Relaxed surfaces of Ga37As34 (P3)

Miller indices refer to the conventional cell with roughly a = 13.8 Å, c = 9.8 Å. A slab's termination, or an adsorbate's site, needn't be the most stable one. Unless it was free, the lattice is the bulk crystal's, which may come from another functional.

A (10-10) slab (34 As and 37 Ga atoms), relaxed in RPBE with the first 24 atoms held:
71
Lattice="10.086 0 0 0 14.1788 0 0 0 24.4008" pbc="T T F"
As 2.543 0.008 10.982
Ga 3.361 4.73 11.028
Ga 0.039 0.023 11.086
Ga 6.73 2.363 11.07
As 9.252 2.363 11.073
As 5.891 4.714 11.065
Ga 0.025 7.089 11.069
Ga 2.508 7.089 11.069
Ga 6.721 9.457 11.068
As 9.237 9.451 11.068
Ga 3.341 11.817 11.078
As 5.868 11.818 11.073
Ga 3.374 1.172 13.083
As 5.89 1.18 13.113
As 2.533 3.531 13.096
Ga 0.017 3.554 13.12
Ga 6.721 5.906 13.12
As 9.237 5.909 13.115
Ga 3.361 8.234 13.133
As 5.891 8.274 13.128
Ga 0.017 10.634 13.105
As 2.533 10.624 13.137
Ga 6.737 12.996 13.109
As 9.258 13 13.113
As 9.209 2.641 6.661
As 5.867 4.923 6.713
As 2.571 7.179 6.686
As 9.348 9.573 6.707
As 6.012 12.033 6.754
Ga 6.804 2.781 7.405
Ga 3.481 5.001 7.418
Ga 0.211 7.372 7.398
Ga 6.964 9.808 7.412
Ga 9.326 0.497 7.601
Ga 3.72 12.568 7.685
Ga 3.365 0.861 8.743
As 2.526 3.305 8.947
Ga 6.661 5.878 8.943
Ga 3.298 8.23 8.921
Ga 0.068 10.472 8.914
As 2.572 10.682 8.936
As 5.879 1.171 9.026
Ga 0.011 3.521 8.979
As 9.189 5.872 9.028
As 5.854 8.272 9.003
Ga 6.688 12.957 8.984
As 9.216 12.871 9.14
As 9.227 2.333 15.143
As 9.25 9.428 15.15
As 5.873 11.777 15.142
As 2.515 14.151 15.13
Ga 6.701 2.325 15.243
Ga 3.323 4.667 15.242
As 5.85 4.691 15.152
As 2.504 7.047 15.199
Ga 10.066 7.042 15.245
Ga 6.726 9.401 15.239
Ga 3.342 11.774 15.245
Ga 10.081 14.144 15.239
Ga 6.965 13.314 16.745
Ga 3.591 1.501 16.752
Ga 0.233 3.862 16.763
Ga 6.955 6.219 16.759
Ga 3.6 8.577 16.784
Ga 0.259 10.958 16.756
As 5.974 1.304 17.438
As 9.331 6.032 17.449
As 5.987 8.397 17.438
As 2.634 10.763 17.449
As 9.347 13.129 17.433
As 2.609 3.664 17.457

A (10-10) slab with H added as an adsorbate (34 As, 37 Ga and 1 H atoms), relaxed in RPBE with the first 48 atoms held:
72
Lattice="10.086 0 0 0 14.1788 0 0 0 24.4008" pbc="T T F"
As 5.974 1.304 5.713
As 2.609 3.664 5.693
As 9.331 6.032 5.702
As 5.987 8.397 5.713
As 2.634 10.763 5.702
As 9.347 13.129 5.718
Ga 3.591 1.501 6.398
Ga 0.233 3.862 6.387
Ga 6.955 6.219 6.392
Ga 3.6 8.577 6.367
Ga 0.259 10.958 6.395
Ga 6.965 13.314 6.405
Ga 6.701 2.325 7.908
Ga 3.323 4.667 7.908
Ga 10.066 7.042 7.906
Ga 6.726 9.401 7.912
Ga 3.342 11.774 7.906
Ga 10.081 14.144 7.912
As 9.227 2.333 8.008
As 5.85 4.691 7.999
As 2.504 7.047 7.951
As 9.25 9.428 8.001
As 5.873 11.777 8.008
As 2.515 14.151 8.02
As 5.89 1.18 10.037
Ga 0.017 3.554 10.031
Ga 6.721 5.906 10.031
As 9.237 5.909 10.036
Ga 3.361 8.234 10.018
As 5.891 8.274 10.023
Ga 0.017 10.634 10.045
As 2.533 10.624 10.014
Ga 6.737 12.996 10.042
As 9.258 13 10.038
Ga 3.374 1.172 10.067
As 2.533 3.531 10.055
Ga 0.039 0.023 12.065
Ga 6.73 2.363 12.081
As 9.252 2.363 12.078
Ga 3.361 4.73 12.123
As 5.891 4.714 12.086
Ga 0.025 7.089 12.082
Ga 2.508 7.089 12.082
Ga 6.721 9.457 12.083
As 9.237 9.451 12.083
Ga 3.341 11.817 12.072
As 5.868 11.818 12.078
As 2.543 0.008 12.168
As 5.896 1.164 14.124
As 9.158 5.826 14.082
As 5.869 8.249 14.142
As 9.259 13.017 14.108
As 2.481 3.291 14.171
Ga 10.026 3.432 14.237
Ga 6.647 5.821 14.228
Ga 10.027 10.619 14.198
As 2.485 10.761 14.212
Ga 6.758 12.978 14.153
Ga 3.397 0.906 14.354
Ga 3.443 8.521 14.584
Ga 3.731 12.643 15.457
Ga 0.097 7.406 15.643
Ga 3.542 4.924 15.659
Ga 6.938 9.848 15.744
Ga 6.898 2.718 15.759
Ga 9.741 0.159 16.14
As 2.485 7.098 16.327
As 5.88 4.865 16.444
As 9.323 9.591 16.41
As 5.995 12.049 16.385
As 9.251 2.531 16.478
H 0.392 13.542 17.292

A (10-10) slab with H added as an adsorbate (34 As, 37 Ga and 1 H atoms), relaxed in RPBE with the first 48 atoms held:
72
Lattice="10.086 0 0 0 14.1788 0 0 0 24.4008" pbc="T T F"
As 5.974 1.304 5.713
As 2.609 3.664 5.693
As 9.331 6.032 5.702
As 5.987 8.397 5.713
As 2.634 10.763 5.702
As 9.347 13.129 5.718
Ga 3.591 1.501 6.398
Ga 0.233 3.862 6.387
Ga 6.955 6.219 6.392
Ga 3.6 8.577 6.367
Ga 0.259 10.958 6.395
Ga 6.965 13.314 6.405
Ga 6.701 2.325 7.908
Ga 3.323 4.667 7.908
Ga 10.066 7.042 7.906
Ga 6.726 9.401 7.912
Ga 3.342 11.774 7.906
Ga 10.081 14.144 7.912
As 9.227 2.333 8.008
As 5.85 4.691 7.999
As 2.504 7.047 7.951
As 9.25 9.428 8.001
As 5.873 11.777 8.008
As 2.515 14.151 8.02
As 5.89 1.18 10.037
Ga 0.017 3.554 10.031
Ga 6.721 5.906 10.031
As 9.237 5.909 10.036
Ga 3.361 8.234 10.018
As 5.891 8.274 10.023
Ga 0.017 10.634 10.045
As 2.533 10.624 10.014
Ga 6.737 12.996 10.042
As 9.258 13 10.038
Ga 3.374 1.172 10.067
As 2.533 3.531 10.055
Ga 0.039 0.023 12.065
Ga 6.73 2.363 12.081
As 9.252 2.363 12.078
Ga 3.361 4.73 12.123
As 5.891 4.714 12.086
Ga 0.025 7.089 12.082
Ga 2.508 7.089 12.082
Ga 6.721 9.457 12.083
As 9.237 9.451 12.083
Ga 3.341 11.817 12.072
As 5.868 11.818 12.078
As 2.543 0.008 12.168
As 9.224 12.867 14.027
As 9.177 5.879 14.144
Ga 3.424 1.084 14.229
As 5.918 1.162 14.151
As 2.495 3.41 14.223
Ga 10.057 3.532 14.172
Ga 6.666 5.87 14.219
Ga 3.302 8.098 14.221
As 5.857 8.265 14.168
As 2.553 10.57 14.151
Ga 6.689 12.929 14.164
Ga 0.031 10.445 14.253
H 3.276 13.833 15.393
Ga 9.305 0.498 15.565
Ga 3.82 12.101 15.576
Ga 7.04 9.718 15.75
Ga 6.802 2.793 15.782
Ga 3.489 5.036 15.807
Ga 0.248 7.332 15.782
As 6.11 11.97 16.434
As 9.209 2.64 16.504
As 5.872 4.926 16.472
As 9.402 9.547 16.483
As 2.585 7.194 16.554
